Computed properties of LaMo2Si2N (I4/mmm)

This crystal was derived from LaRu2Si2N (I4/mmm; itself a constructed crystal) by replacing Ru by Mo.

We optimised the atoms and lattice with plane-wave r2SCAN, keeping the symmetry. For comparison we relaxed it with the hybrid HSE06.

Computing times, on virtual CPUs of a shared AMD EPYC server
Method | k-points | One run
r2SCAN | 9×9×9 | 22 s on 1 CPU
r2SCAN+D3(BJ) | 9×9×9 | 65 s on 1 CPU
HSE06 | 7×7×7 | 31 s on 4 CPUs
HISS | 7×7×7 | 28 s on 4 CPUs
PBEsol+DMFT (w2dynamics) | 10×10×10 | not given
One run is the wall time to compute the 6-atom cell from scratch, at fixed geometry with those k-points, plus any analysis of its bands, orbitals and charges, which differs between methods. DMFT's k-points and times are for primitive cells, which can have fewer atoms, and one run covers its bands and all the iterations of its loop.

A machine-learned potential finds that this structure, once disturbed, distorts and gains at least 9 meV per atom. The plasma energy is the unscreened one, from the bands' slopes on the Fermi surface, which was sampled on a fine grid of its own, and not on the k-mesh. It is not the plasmon's energy, which is shifted by transitions between bands. Among metals that have been measured, Drude fits to optical data mostly come within 10% of such values for simple and noble metals. They are up to about 40% lower for transition metals and their compounds, and lower still for strongly correlated ones. The mean over directions is a root mean square, and can be far from the value in any one direction: here the values in the basal plane and along c differ by a factor of up to 2.1. The product ρλ of resistivity and mean free path follows from the Fermi surface alone, which was sampled on a fine grid of its own, and not on the k-mesh. It assumes one mean free path λ for all electrons, and gives neither ρ nor λ by itself. The smaller it is, the less resistivity a thin film's or wire's surfaces add. As a guide to real films it is rough: among metals that have been measured, fits to resistivity against thickness match it for some, and are larger for most, at times tenfold. The mean over directions is a harmonic one, and can be far from the value in any one direction: here the values in the basal plane and along c differ by a factor of up to 4.8. HSE06 tends to make a metal's bands too wide and its moments too large, so a GGA is often nearer to measurement.

Formation energy (eV/atom): r2SCAN gives −0.672, HSE06 gives −0.634
Volume per atom (Å³): r2SCAN gives 16.95, HSE06 gives 16.71
Drude plasma energy (mean over directions), in eV: r2SCAN gives 2.65
Resistivity times mean free path, ρλ (mean over directions), in 10⁻¹⁶ Ω m²: r2SCAN gives 29.3

It has no band gap in r2SCAN, and the states at the Fermi level are mainly Mo d. It has none in HSE06 or HISS either. Dynamical mean-field theory (PBEsol+DMFT in w2dynamics; U = 3.7 eV and J = 0.53 eV on Mo d; a static U of 6 eV on N p; no 4f states) describes the paramagnet at 600 K. Such results depend on U and J, and some true Mott insulators stay metals. The paramagnet is a Fermi liquid. It has a mass enhancement of 1.1 and no large unscreened d moment.

At 0 K, PBEsol in a DFT program finds it unstable against strain, though the hybrid HISS in a DFT program finds no imaginary vibration at the zone centre.

The crystal is tetragonal (I4/mmm). Its primitive cell in POSCAR format:
LaMo2Si2N
1.0
0 -3.931 0
-3.931 0 0
1.9655 -1.9655 -6.5797
N Si Mo La
1 2 2 1
Direct
0.5 0.5 0
0.3681 0.6319 0.2638
0.6319 0.3681 0.7362
0.75 0.75 0.5
0.25 0.25 0.5
0 0 0